Relaxed crystal structures

CsPrCdTe3 (Cmcm), relaxed in PBE:
{"group": "Cmcm", "cell": {"a": 4.659, "b": 17.395, "c": 12.196}, "sites": [["Cs", "4c", 0, 0.2494, 0.25], ["Pr", "4a", 0, 0, 0], ["Cd", "4c", 0, 0.5346, 0.25], ["Te", "4c", 0, 0.9333, 0.25], ["Te", "8f", 0, 0.3773, 0.555]]}

Cs2SiTe3 (C2/m), relaxed in PBE:
{"group": "C2/m", "cell": {"a": 15.547, "b": 7.961, "c": 11.351, "beta": 124.68}, "sites": [["Cs", "4i", 0.3075, 0.5, 0.1753], ["Cs", "4i", 0.0888, 0.5, 0.3722], ["Si", "4i", 0.1146, 0, 0.1772], ["Te", "4i", 0.2917, 0, 0.2244], ["Te", "4i", 0.1091, 0, 0.3914], ["Te", "4g", 0, 0.2397, 0]]}

Cs2TiTe3 (C2/m), relaxed in PBE:
{"group": "C2/m", "cell": {"a": 15.615, "b": 8.033, "c": 11.22, "beta": 123.65}, "sites": [["Cs", "4i", 0.3146, 0.5, 0.1838], ["Cs", "4i", 0.0873, 0.5, 0.367], ["Ti", "4i", 0.1135, 0, 0.1738], ["Te", "4i", 0.2962, 0, 0.2262], ["Te", "4i", 0.1152, 0, 0.4036], ["Te", "4g", 0, 0.2518, 0]]}

Cs2Cu2TiTe4 (P42/mcm), relaxed in PBE:
{"group": "P4_2/mcm", "cell": {"a": 6.244, "c": 15.555}, "sites": [["Cs", "4j", 0.2514, 0.2514, 0.5], ["Ti", "2b", 0, 0, 0.25], ["Cu", "4e", 0, 0.5, 0.25], ["Te", "8o", 0.2472, 0.2472, 0.1554]]}

Cs2Li2TiTe4 (P42/mcm), relaxed in PBE:
{"group": "P4_2/mcm", "cell": {"a": 6.72, "c": 15.115}, "sites": [["Cs", "4j", 0.2588, 0.2588, 0.5], ["Ti", "2b", 0, 0, 0.25], ["Li", "4e", 0, 0.5, 0.25], ["Te", "8o", 0.2276, 0.2276, 0.1517]]}

Cs2Li2TiTe4 (Ibam), relaxed in PBE:
{"group": "Ibam", "cell": {"a": 6.712, "b": 12.84, "c": 15.507}, "sites": [["Cs", "8j", 0.2308, 0.126, 0], ["Ti", "4b", 0.5, 0, 0.25], ["Li", "8g", 0, 0.2359, 0.25], ["Te", "16k", 0.219, 0.3793, 0.1515]]}

Cs4TiTe4 (P42/nmc), relaxed in PBE:
{"group": "P4_2/nmc", "origin": 2, "cell": {"a": 10.742, "c": 8.065}, "sites": [["Cs", "8g", 0.25, 0.0267, 0.5872], ["Ti", "2a", 0.75, 0.25, 0.75], ["Te", "8g", 0.25, 0.5456, 0.0695]]}
